Relaxed crystal structures

Th2PI2 (P-3m1), relaxed in r2SCAN+D4:
{"group": "P-3m1", "cell": {"a": 4.216, "c": 10.857}, "sites": [["Th", "2d", "1/3", "2/3", 0.1356], ["P", "1a", 0, 0, 0], ["I", "2d", "1/3", "2/3", 0.6625]]}

La2PI2 (P-3m1), relaxed in r2SCAN+D4:
{"group": "P-3m1", "cell": {"a": 4.334, "c": 11.014}, "sites": [["La", "2d", "1/3", "2/3", 0.1463], ["P", "1a", 0, 0, 0], ["I", "2d", "1/3", "2/3", 0.6604]]}

Zr2PI2 (P-3m1), relaxed in r2SCAN+D4:
{"group": "P-3m1", "cell": {"a": 3.925, "c": 10.122}, "sites": [["Zr", "2d", "1/3", "2/3", 0.1214], ["P", "1a", 0, 0, 0], ["I", "2d", "1/3", "2/3", 0.6777]]}

Er2PCl2 (P-3m1), relaxed in r2SCAN+D4:
{"group": "P-3m1", "cell": {"a": 3.877, "c": 9.29}, "sites": [["Er", "2d", "1/3", "2/3", 0.1632], ["P", "1a", 0, 0, 0], ["Cl", "2d", "1/3", "2/3", 0.6631]]}

Er2SbCl2 (P-3m1), relaxed in r2SCAN+D4:
{"group": "P-3m1", "cell": {"a": 4.101, "c": 9.327}, "sites": [["Er", "2d", "1/3", "2/3", 0.187], ["Sb", "1a", 0, 0, 0], ["Cl", "2d", "1/3", "2/3", 0.6526]]}

Zr2PCl2 (P-3m1), relaxed in r2SCAN+D4:
{"group": "P-3m1", "cell": {"a": 3.711, "c": 9.119}, "sites": [["Zr", "2d", "1/3", "2/3", 0.1468], ["P", "1a", 0, 0, 0], ["Cl", "2d", "1/3", "2/3", 0.6683]]}

Er2SbI2 (P-3m1), relaxed in r2SCAN+D4:
{"group": "P-3m1", "cell": {"a": 4.274, "c": 10.702}, "sites": [["Er", "2d", "1/3", "2/3", 0.1548], ["Sb", "1a", 0, 0, 0], ["I", "2d", "1/3", "2/3", 0.6661]]}
